Relaxed structures: ZnSe0.9375Te0.0625/MgS on Hg0.0625Mg0.9375S(110)

Each layer is strained to the substrate's lattice, and an alloy is one quasirandom cell.

Bulk ZnSe0.9375Te0.0625, strained in its (110) plane (ZnSe0.9375Te0.0625), relaxed in r2SCAN+rVV10:
{"group": "Pmm2", "cell": {"a": 8.009, "b": 8.039, "c": 11.326}, "sites": [["Se", "1a", 0, 0, 0.6253], ["Se", "1b", 0, 0.5, 0.1247], ["Se", "1b", 0, 0.5, 0.6252], ["Se", "1c", 0.5, 0, 0.1253], ["Se", "1c", 0.5, 0, 0.6248], ["Se", "1d", 0.5, 0.5, 0.1254], ["Se", "1d", 0.5, 0.5, 0.6253], ["Se", "4i", 0.2519, 0.2524, 0.8726], ["Se", "4i", 0.2524, 0.2518, 0.3777], ["Te", "1a", 0, 0, 0.1251], ["Zn", "2e", 0.2498, 0, 0.5002], ["Zn", "2e", 0.2611, 0, 0.9924], ["Zn", "2f", 0.2509, 0.5, 0], ["Zn", "2f", 0.2516, 0.5, 0.5021], ["Zn", "2g", 0, 0.25, 0.7496], ["Zn", "2g", 0, 0.261, 0.2571], ["Zn", "2h", 0.5, 0.2503, 0.25], ["Zn", "2h", 0.5, 0.251, 0.7475]]}

Bulk MgS, strained in its (110) plane (MgS), relaxed in r2SCAN+rVV10:
{"group": "Imm2", "cell": {"a": 3.975, "b": 4.004, "c": 5.663}, "sites": [["Mg", "2a", 0, 0, 0.2509], ["S", "2b", 0, 0.5, 0.4991]]}

A superlattice of the two layers (32 Mg, 32 S, 30 Se, 2 Te and 32 Zn atoms), relaxed in r2SCAN:
128
Lattice="8.0087 0 0 0 11.326 0 0 0 31.9785" pbc="T T T"
Zn 0.006 0.075 0.987
Zn 3.998 0.075 0.987
Se 2.002 4.314 0.977
Se 6.006 4.322 1.009
Zn 0.01 5.723 0.96
Zn 3.994 5.723 0.96
Se 2.002 9.983 1.023
Se 6.006 9.989 0.966
Zn 6.006 8.493 2.893
Se 0.015 1.527 2.973
Se 3.989 1.527 2.973
Zn 6.006 2.923 3.017
Zn 2.002 2.952 2.998
Se 0.02 7.121 2.97
Se 3.984 7.121 2.97
Zn 2.002 8.574 3.02
Zn 0.086 0.16 5.002
Zn 3.919 0.16 5.002
Se 2.002 4.326 5.022
Se 6.006 4.32 5.029
Zn 4.008 5.737 5.004
Zn 8.005 5.737 5.003
Se 2.002 9.982 5.029
Te 6.006 9.977 5.005
Se 0.014 1.513 7.041
Se 3.991 1.513 7.041
Zn 2.002 2.931 7.043
Zn 6.006 2.91 7.039
Se 0.018 7.12 7.036
Se 3.986 7.12 7.036
Zn 2.002 8.568 7.041
Zn 6.006 8.49 7.115
Zn 0.007 0.073 9.037
Zn 3.997 0.073 9.037
Se 2.002 4.317 9.047
Se 6.007 4.321 9.047
Zn 0.014 5.715 9.039
Zn 3.991 5.715 9.039
Se 2.002 9.979 9.048
Se 6.007 9.983 9.049
Se 0.014 1.519 11.024
Se 3.991 1.519 11.024
Se 0.019 7.128 11.032
Se 3.986 7.128 11.032
Zn 6.007 8.496 10.986
Zn 2.002 2.936 11.057
Zn 6.007 2.915 11.059
Zn 2.002 8.574 11.06
Zn 0.086 0.167 13.051
Zn 3.918 0.167 13.051
Se 2.002 4.329 13.079
Se 6.007 4.323 13.074
Zn 4.008 5.742 13.052
Zn 8.005 5.742 13.052
Se 2.002 9.984 13.077
Te 6.007 9.98 13.103
Se 0.018 1.526 15.077
Se 3.987 1.526 15.077
Zn 6.007 2.918 15.091
Zn 2.002 2.953 15.116
Se 0.022 7.116 15.082
Se 3.983 7.116 15.082
Zn 2.002 8.568 15.095
Zn 6.007 8.485 15.219
S 2.002 4.187 17.098
S 6.007 4.182 17.069
Mg 0.003 5.571 17.12
Mg 4.002 5.571 17.12
S 2.002 9.848 17.056
S 6.007 9.845 17.118
Mg 0.001 11.247 17.088
Mg 4.004 11.247 17.088
Mg 6.007 2.743 19.049
Mg 2.002 8.414 19.046
S 4.006 1.337 19.077
S 8.007 1.337 19.077
Mg 2.002 2.735 19.062
S 0.001 7.01 19.089
S 4.004 7.01 19.089
Mg 6.007 8.409 19.088
S 2.002 4.171 21.047
S 6.007 4.172 21.04
S 2.002 9.837 21.04
Mg 0.001 5.579 21.065
Mg 4.003 5.579 21.065
S 6.007 9.842 21.065
Mg 0.001 11.245 21.062
Mg 4.004 11.245 21.062
S 0 1.347 23.045
S 4.004 1.347 23.045
Mg 2.002 2.753 23.035
Mg 6.006 2.754 23.032
S 0.001 7.008 23.047
S 4.003 7.008 23.047
Mg 2.002 8.418 23.031
Mg 6.006 8.414 23.042
S 2.002 4.178 25.018
S 6.006 4.177 25.019
Mg 0 5.584 25.031
Mg 4.004 5.584 25.031
S 2.002 9.841 25.019
S 6.006 9.843 25.02
Mg 0 11.249 25.031
Mg 4.004 11.249 25.031
S 0 1.343 27.02
S 4.004 1.343 27.02
Mg 2.002 2.749 26.998
Mg 6.006 2.75 27.003
S 0.001 7.004 27.019
S 4.003 7.004 27.019
Mg 2.002 8.413 27.003
Mg 6.006 8.409 26.993
S 2.002 4.173 28.977
S 6.006 4.173 28.985
Mg 0 5.576 29.009
Mg 4.004 5.576 29.009
S 2.002 9.838 28.985
S 6.006 9.84 28.963
Mg -0.001 11.24 29.008
Mg 4.005 11.24 29.008
Mg 2.002 2.733 30.945
Mg 6.006 8.411 30.933
S 4.006 1.346 30.994
S 8.007 1.346 30.993
Mg 6.006 2.745 30.965
S 0 7.018 30.986
S 4.004 7.018 30.986
Mg 2.002 8.413 30.966
